Relaxed structures from a DFT study of an O vacancy holding one H in amorphous In-Ga-Zn oxide (In:Ga:Zn = 3:2:1)

They can include metastable forms and reference structures, such as a clean host or a free molecule. Learned potentials proposed many of the starting structures, and made any amorphous part.

A periodic cell (Ga24HIn36O101Zn12, charge +1), relaxed in r2SCAN:
174
Lattice="13.0773 0 0 0 13.0773 0 0 0 13.0773" pbc="T T T"
O 7.309 1.025 0.003
O 7.027 4.212 0.119
In 0.759 3.8 0.163
O 5.381 6.71 0.338
In 10.567 9.348 0.549
O 0.946 10.52 0.535
O 3.204 12.626 0.671
Ga 11.822 1.169 0.756
In 8.761 12.741 0.848
O 12.58 8.267 0.905
In 8.974 5.161 0.964
O 3.298 9.054 0.966
O 2.024 2.356 1.055
O 4.982 1.634 1.448
Ga 1.351 8.812 1.437
O 7.837 11.007 1.376
O 0.137 0.113 1.457
In 6.944 2.41 1.543
Zn 7.764 8.447 1.548
O 3.942 4.703 1.667
O 0.303 4.623 2.002
O 1.551 7 1.972
O 10.528 5.838 2.129
In 12.474 6.505 2.149
O 7.84 6.551 2.128
O 10.938 10.86 2.054
O 11.489 2.335 2.165
Zn 4.406 12.831 2.195
O 8.605 3.542 2.261
In 5.858 5.967 2.311
O 6.149 9.263 2.324
In 12.934 11.231 2.262
In 3.472 2.707 2.484
O 9.584 8.607 2.47
Ga 4.372 8.842 2.538
O 9.155 0.634 2.589
Ga 2.833 5.926 2.719
Ga 9.792 2.316 2.906
Zn 1.178 0.697 3.065
O 4.268 7.083 3.091
O 0.891 9.581 3.107
Ga 6.91 10.84 3.125
O 6.005 12.482 3.149
Ga 12.729 3.374 3.15
O 3.065 0.456 3.432
Ga 10.067 10.069 3.52
O 6.727 2.203 3.692
O 1.095 2.461 3.727
In 9.547 6.82 3.759
O 3.735 9.672 4.04
O 8.627 11.068 4.028
O 6.113 4.994 4.138
O 0.509 12.18 4.095
H 3.862 2.947 4.168
O 11.965 6.948 4.186
O 2.732 5.171 4.38
Zn 9.236 12.977 4.39
Ga 6.297 0.628 4.519
O 11.759 3.848 4.574
Zn 12.902 8.617 4.616
Zn 2.049 10.548 4.581
O 9.401 2.259 4.685
In 7.758 3.761 4.734
O 11.261 9.71 4.861
O 6.279 10.448 4.966
Zn 2.037 3.487 5.08
O 9.13 5.317 5.15
Ga 3.273 0.437 5.248
In 4.643 5.733 5.428
O 8.759 8.178 5.38
Ga 4.925 9.342 5.464
O 10.82 12.935 5.471
O 5.72 7.646 5.593
Ga 12.638 12.653 5.572
O 4.96 0.921 5.742
O 7.664 13.071 5.656
In 11.011 2.289 5.949
In 12.013 5.441 5.855
O 1.116 9.389 5.9
O 2.817 11.876 5.875
Zn 7.785 10.934 5.991
O 12.821 1.293 6.304
O 2.492 1.827 6.301
Ga 7.302 7.881 6.501
In 10.337 8.885 6.578
O 0.9 3.846 6.704
O 0.348 6.657 6.738
O 3.361 6.47 6.849
O 7.968 3.317 6.887
Zn 2.439 8.13 6.881
O 3.926 9.505 7.042
O 4.974 4.272 7.08
O 9.356 10.756 7.131
O 10.998 3.922 7.241
O 10.847 6.847 7.18
O 12.65 11.706 7.156
In 9.351 5.254 7.338
Zn 1.749 5.427 7.282
In 7.888 1.155 7.373
Ga 0.933 2.137 7.418
In 4.215 2.219 7.462
Ga 0.502 10.122 7.524
Ga 3.495 11.375 7.519
O 9.975 1.247 7.665
O 7.678 6.471 7.682
O 7.092 9.334 7.656
In 10.698 12.329 7.69
O 11.917 9.196 7.981
Zn 6.585 3.702 8.135
Ga 12.573 7.391 8.213
O 6.062 1.649 8.28
O 3.64 0.232 8.429
O 1.234 8.505 8.43
O 1.92 11.038 8.548
O 5.085 11.28 8.492
In 4.189 5.421 8.888
O 7.621 12.654 8.878
Ga 5.531 12.993 9.008
O 0.796 1.407 9.131
O 3.534 3.31 9.136
O 2.192 5.94 9.051
In 5.42 9.324 9.082
In 8.366 10.564 9.089
In 10.271 2.699 9.188
O 5.308 7.253 9.184
Ga 6.968 6.53 9.386
O 9.575 4.769 9.47
O 10.419 11.466 9.592
O 6.387 4.753 9.717
O 9.539 8.877 9.759
In 2.006 12.824 9.788
O 12.415 6.691 9.924
Zn 11.278 9.706 9.853
O 12.034 3.345 10.113
O 8.367 2.451 10.152
In 2.023 9.27 10.156
O 10.98 0.863 10.32
O 6.942 9.859 10.471
Ga 12.63 1.64 10.651
O 5.756 0.2 10.784
Ga 3.279 2.726 10.828
In 11.252 5.145 10.84
O 12.997 9.547 10.785
In 7.749 0.683 10.908
In 1.606 5.635 10.898
O 7.894 6.626 10.954
O 4.041 9.245 10.95
In 8.044 4.339 11.077
O 2.091 11.113 11.249
O 2.937 0.939 11.304
O 3.821 5.698 11.28
Ga 9.011 8.032 11.283
Ga 10.545 12.385 11.316
O 0.306 12.89 11.38
O 1.83 3.657 11.478
O 1.801 7.685 11.722
O 8.664 12.048 11.725
O 4.749 2.809 11.931
In 12.712 7.698 11.89
Ga 0.181 11.037 11.952
O 9.774 4.607 12.244
In 3.948 7.584 12.214
O 10.635 7.713 12.173
O 12.954 5.52 12.252
O 11.363 10.938 12.26
In 7.12 10.614 12.397
In 4.933 0.713 12.587
O 12.823 2.077 12.555
In 4.978 4.688 12.716
In 3.504 10.782 12.725
O 8.466 8.985 12.828
O 10.473 0.379 12.998
In 1.61 0.666 12.967
O 5.388 11.546 12.954

A periodic cell (Ga24HIn36O101Zn12, charge +1), relaxed in HSE06:
174
Lattice="13.0773 0 0 0 13.0773 0 0 0 13.0773" pbc="T T T"
O 7.308 1.04 0.011
In 0.737 3.789 0.135
O 7.026 4.225 0.107
O 5.371 6.718 0.352
In 10.572 9.351 0.549
O 0.927 10.516 0.542
O 3.22 12.628 0.651
Ga 11.829 1.161 0.757
In 8.749 12.777 0.85
O 12.597 8.238 0.901
O 2.02 2.366 1.029
In 8.995 5.154 0.963
O 3.293 9.067 0.964
O 4.982 1.638 1.443
Ga 1.344 8.808 1.447
O 7.83 11.049 1.363
O 0.149 0.115 1.457
In 6.928 2.441 1.513
Zn 7.753 8.426 1.537
O 3.957 4.715 1.668
O 0.255 4.625 1.95
O 1.555 7.003 2.013
O 10.516 5.864 2.137
O 7.831 6.528 2.119
O 10.97 10.811 2.058
O 11.499 2.33 2.163
O 8.635 3.502 2.186
In 12.469 6.508 2.163
Zn 4.397 12.855 2.207
In 5.857 5.958 2.323
O 6.149 9.284 2.299
In 12.945 11.241 2.266
In 3.459 2.725 2.45
O 9.562 8.603 2.471
Ga 4.381 8.847 2.527
O 9.229 0.6 2.599
Ga 2.855 5.938 2.731
Ga 9.797 2.3 2.894
Zn 1.165 0.704 3.092
Ga 12.73 3.385 3.131
O 4.288 7.093 3.081
O 0.895 9.598 3.108
Ga 6.912 10.849 3.114
O 5.999 12.483 3.159
O 3.044 0.418 3.442
Ga 10.062 10.055 3.514
O 6.781 2.208 3.665
O 1.113 2.492 3.691
In 9.515 6.824 3.751
O 3.748 9.659 4.035
O 8.63 11.063 4.015
H 3.894 2.907 4.118
O 0.468 12.196 4.1
O 6.121 4.994 4.151
O 11.973 6.959 4.182
O 2.776 5.143 4.371
Zn 9.25 12.966 4.397
Ga 6.307 0.651 4.502
O 11.816 3.862 4.585
Zn 12.899 8.641 4.61
Zn 2.069 10.531 4.599
O 9.435 2.293 4.674
In 7.765 3.76 4.745
O 11.24 9.698 4.864
O 6.291 10.421 4.954
Zn 2.01 3.488 5.092
O 9.129 5.32 5.138
Ga 3.293 0.428 5.247
In 4.645 5.717 5.444
O 8.748 8.172 5.389
Ga 4.931 9.33 5.461
O 10.803 12.925 5.512
O 7.666 0.009 5.644
O 5.713 7.632 5.611
Ga 12.617 12.655 5.587
O 4.972 0.948 5.719
In 11.971 5.479 5.835
O 1.111 9.389 5.912
O 2.845 11.869 5.88
In 11.019 2.322 5.956
Zn 7.79 10.941 5.969
O 12.809 1.3 6.298
O 2.504 1.801 6.305
Ga 7.295 7.877 6.512
In 10.322 8.892 6.576
O 0.943 3.814 6.74
O 0.313 6.634 6.765
O 7.96 3.308 6.877
O 3.345 6.449 6.851
Zn 2.447 8.128 6.91
O 3.928 9.502 7.03
O 4.965 4.268 7.087
O 9.342 10.751 7.136
O 10.997 3.958 7.213
O 10.82 6.866 7.169
O 12.634 11.706 7.166
In 9.349 5.254 7.337
Zn 1.714 5.426 7.324
In 7.883 1.148 7.364
Ga 0.942 2.106 7.418
In 4.209 2.21 7.472
Ga 0.495 10.124 7.531
Ga 3.49 11.354 7.529
O 9.965 1.254 7.674
O 7.685 6.463 7.68
O 7.082 9.317 7.679
In 10.682 12.326 7.691
O 11.907 9.2 7.979
Zn 6.573 3.688 8.134
Ga 12.541 7.4 8.214
O 6.062 1.64 8.259
O 3.65 0.228 8.434
O 1.225 8.512 8.444
O 5.053 11.261 8.538
O 1.912 11.045 8.551
In 4.186 5.427 8.864
O 7.598 12.652 8.873
Ga 5.531 12.983 9.01
O 0.803 1.378 9.13
O 3.57 3.312 9.15
O 2.202 5.936 9.078
In 5.431 9.316 9.112
In 8.357 10.56 9.086
In 10.255 2.668 9.212
O 5.315 7.243 9.173
Ga 6.971 6.521 9.38
O 9.584 4.736 9.456
O 10.394 11.475 9.585
O 6.415 4.748 9.718
O 9.529 8.896 9.774
In 2.023 12.816 9.797
O 12.352 6.716 9.919
Zn 11.271 9.719 9.858
O 12.021 3.311 10.099
O 8.382 2.447 10.202
In 2.008 9.26 10.172
O 10.989 0.844 10.328
O 6.944 9.882 10.479
Ga 12.638 1.614 10.645
O 5.742 0.263 10.775
Ga 3.287 2.731 10.837
In 11.269 5.12 10.801
O 12.995 9.541 10.802
In 7.728 0.69 10.914
In 1.652 5.64 10.928
O 7.91 6.637 10.934
O 4.028 9.218 10.947
In 8.063 4.355 11.07
O 2.932 0.945 11.303
O 3.835 5.713 11.3
Ga 9.011 8.045 11.291
O 2.098 11.096 11.252
Ga 10.53 12.382 11.323
O 0.331 12.881 11.393
O 1.84 3.666 11.48
O 1.797 7.678 11.731
O 8.652 12.075 11.727
In 12.703 7.683 11.884
O 4.729 2.82 11.967
Ga 0.178 11.033 11.959
O 9.78 4.667 12.225
O 12.96 5.508 12.201
In 3.948 7.588 12.229
O 10.638 7.767 12.185
O 11.357 10.939 12.248
In 7.134 10.628 12.402
O 12.819 2.066 12.545
In 4.921 0.716 12.587
In 4.986 4.702 12.719
In 3.512 10.783 12.716
O 8.455 8.994 12.833
O 5.386 11.549 12.894
O 10.477 0.368 13.011
In 1.619 0.665 12.971
